Relaxed crystal structures

Cu2Nb8O21 (C2/m), relaxed in HSE06:
{"group": "C2/m", "cell": {"a": 10.537, "b": 6.416, "c": 10.157, "beta": 100.23}, "sites": [["Cu", "4g", 0, 0.2499, 0], ["Nb", "4i", 0.0016, 0, 0.6853], ["Nb", "4i", 0.2439, 0, 0.9351], ["Nb", "4i", 0.3007, 0, 0.2721], ["Nb", "4i", 0.3796, 0, 0.6659], ["O", "2c", 0, 0, 0.5], ["O", "4i", 0.0527, 0, 0.8876], ["O", "4i", 0.2025, 0, 0.7238], ["O", "4i", 0.337, 0, 0.4906], ["O", "4i", 0.4086, 0, 0.8891], ["O", "8j", 0.0461, 0.3149, 0.6879], ["O", "8j", 0.1575, 0.1828, 0.3129], ["O", "8j", 0.2298, 0.3206, 0.8932]]}

Sr5La6Nb4O24 (C2/c), relaxed in HSE06:
{"group": "C2/c", "cell": {"a": 16.349, "b": 16.668, "c": 11.562, "beta": 134.75}, "sites": [["Sr", "4e", 0, 0.1149, 0.25], ["Sr", "4e", 0, 0.6335, 0.25], ["Sr", "4e", 0, 0.8501, 0.25], ["Sr", "8f", 0.2318, 0.1156, 0.7758], ["La", "8f", 0.0241, 0.2866, 0.4807], ["La", "8f", 0.2024, 0.1333, 0.1845], ["La", "8f", 0.2078, 0.4659, 0.435], ["Nb", "4a", 0, 0, 0], ["Nb", "4b", 0, 0.5, 0], ["Nb", "4c", 0.25, 0.25, 0], ["Nb", "4d", 0.25, 0.25, 0.5], ["O", "8f", 0.0047, 0.1153, 0.5449], ["O", "8f", 0.0801, 0.4104, 0.1626], ["O", "8f", 0.1018, 0.472, 0.9685], ["O", "8f", 0.1128, 0.4256, 0.6805], ["O", "8f", 0.1206, 0.2245, 0.2608], ["O", "8f", 0.123, 0.0291, 0.2405], ["O", "8f", 0.1273, 0.2679, 0.999], ["O", "8f", 0.1312, 0.0103, 0.525], ["O", "8f", 0.1381, 0.258, 0.7616], ["O", "8f", 0.1729, 0.3425, 0.5051], ["O", "8f", 0.1714, 0.1805, 0.5308], ["O", "8f", 0.2173, 0.1339, 0.98]]}

Sr5La6Nb4O24 (I41/a), relaxed in HSE06:
{"group": "I4_1/a", "origin": 2, "cell": {"a": 11.589, "c": 16.551}, "sites": [["Sr", "4a", 0, 0.25, 0.125], ["La", "8e", 0, 0.25, 0.3619], ["Sr", "16f", 0.2038, 0.9823, 0.8644], ["La", "16f", 0.2071, 0.2248, 0.5345], ["Nb", "8c", 0, 0, 0], ["Nb", "8d", 0, 0, 0.5], ["O", "16f", 0.0098, 0.5338, 0.884], ["O", "16f", 0.1228, 0.1201, 0.9743], ["O", "16f", 0.1186, 0.3794, 0.9886], ["O", "16f", 0.0799, 0.0798, 0.5908], ["O", "16f", 0.1008, 0.8637, 0.5284], ["O", "16f", 0.109, 0.5757, 0.573]]}

Ba6SnNb4O18 (R-3m), relaxed in HSE06:
{"group": "R-3m", "cell": {"a": 5.798, "c": 42.581}, "sites": [["Ba", "6c", 0, 0, 0.0859], ["Ba", "6c", 0, 0, 0.1861], ["Ba", "6c", 0, 0, 0.3612], ["Sn", "3a", 0, 0, 0], ["Nb", "6c", 0, 0, 0.2764], ["Nb", "6c", 0, 0, 0.4488], ["O", "18h", 0.1632, 0.8368, 0.6943], ["O", "18h", 0.1633, 0.8367, 0.2524], ["O", "18h", 0.1626, 0.8374, 0.5317]]}

Ba6ZrNb4O18 (R-3m), relaxed in HSE06:
{"group": "R-3m", "cell": {"a": 5.818, "c": 42.642}, "sites": [["Ba", "6c", 0, 0, 0.0864], ["Ba", "6c", 0, 0, 0.186], ["Ba", "6c", 0, 0, 0.3616], ["Zr", "3a", 0, 0, 0], ["Nb", "6c", 0, 0, 0.2758], ["Nb", "6c", 0, 0, 0.449], ["O", "18h", 0.1618, 0.8382, 0.6947], ["O", "18h", 0.1638, 0.8362, 0.2521], ["O", "18h", 0.1624, 0.8376, 0.5316]]}
